Relaxed structures: In0.25Ga0.75As/Al0.375Ga0.625As0.9375Sb0.0625 on GaAs(001)

Each layer is strained to the substrate's lattice, and an alloy is one quasirandom cell.

A superlattice of the two layers (Al9As47Ga32In7Sb), relaxed in r2SCAN:
96
Lattice="7.9917 0 0 0 7.9917 0 0 0 34.7506" pbc="T T T"
Ga 4.048 0.002 0.703
In 7.95 0.001 0.702
Ga 4.038 3.993 0.692
Ga 7.948 3.993 0.68
As 1.992 3.994 2.011
As 2.099 0.002 2.11
As 5.995 3.987 2.198
As 5.908 0.01 2.293
In 2.01 2.025 3.682
Ga 5.976 2.017 3.7
In 2.011 5.968 3.677
Ga 5.978 5.975 3.66
As 4.082 2.01 5.231
As 7.903 2 5.207
As 4.103 5.979 5.194
As 7.884 5.991 5.172
Ga 4.044 4.011 6.609
Ga 7.938 4.012 6.607
Ga 4.046 7.974 6.608
Ga 7.941 7.974 6.605
As 2.007 4.082 7.94
As 1.998 7.902 7.96
As 5.993 0.001 8.092
As 5.978 3.996 8.073
In 2.021 2.009 9.491
Ga 5.978 2.012 9.491
Ga 2.021 5.978 9.471
Ga 5.983 5.981 9.485
As 7.985 5.909 10.856
As 4.018 5.995 10.941
As 4.108 1.994 11.036
As 7.886 2.087 10.953
Ga 4.048 4.016 12.406
Ga 7.931 4.022 12.4
Ga 4.062 7.969 12.416
In 7.932 7.967 12.419
As 1.991 4.002 13.707
As 2.099 7.989 13.802
As 5.989 4.022 13.931
As 5.9 7.975 14.029
In 2.011 2.026 15.369
Ga 5.969 2.024 15.393
In 2.012 5.969 15.38
Ga 5.969 5.975 15.426
As 4.076 2.015 16.929
As 7.901 1.999 16.89
As 4.07 5.981 16.946
As 7.908 5.996 16.906
Al 4.024 0.005 18.329
Al 7.958 0.005 18.312
Ga 4.016 3.994 18.345
Al 7.97 3.994 18.298
As 1.992 0.003 19.706
As 1.987 3.995 19.715
As 6.006 3.997 19.736
As 5.995 0.004 19.769
Ga 1.996 1.999 21.146
Ga 1.996 5.995 21.144
Ga 5.994 5.973 21.15
Ga 5.994 2.025 21.15
As 4.004 2.017 22.56
As 7.981 2.02 22.561
As 4.004 5.976 22.562
As 7.982 5.975 22.563
Ga 4.074 0.004 23.937
Al 7.892 0.005 23.923
Ga 3.994 3.993 24.015
Ga 7.991 3.994 24.015
As 1.996 4 25.446
As 5.993 3.998 25.44
Sb 1.991 7.987 25.442
As 5.994 7.988 25.438
Ga 5.993 2.001 26.865
Ga 1.997 2.083 26.941
Al 5.994 5.99 26.869
Al 1.997 5.895 26.964
As 4.01 2.005 28.318
As 7.975 2.012 28.331
As 4.016 5.984 28.32
As 7.969 5.979 28.333
Al 0.007 0 29.74
Ga 4.017 3.992 29.731
Al 3.993 7.99 29.734
Al 7.979 3.995 29.757
As 5.993 0.002 31.143
As 2.021 3.994 31.141
As 2.004 0 31.172
As 5.98 3.994 31.151
Ga 2.026 2.014 32.588
Ga 5.978 2.006 32.554
Ga 2.026 5.976 32.585
Ga 5.977 5.986 32.551
As 7.976 2.084 33.93
As 7.974 5.905 33.932
As 4.026 1.994 34.021
As 4.028 5.998 34.025
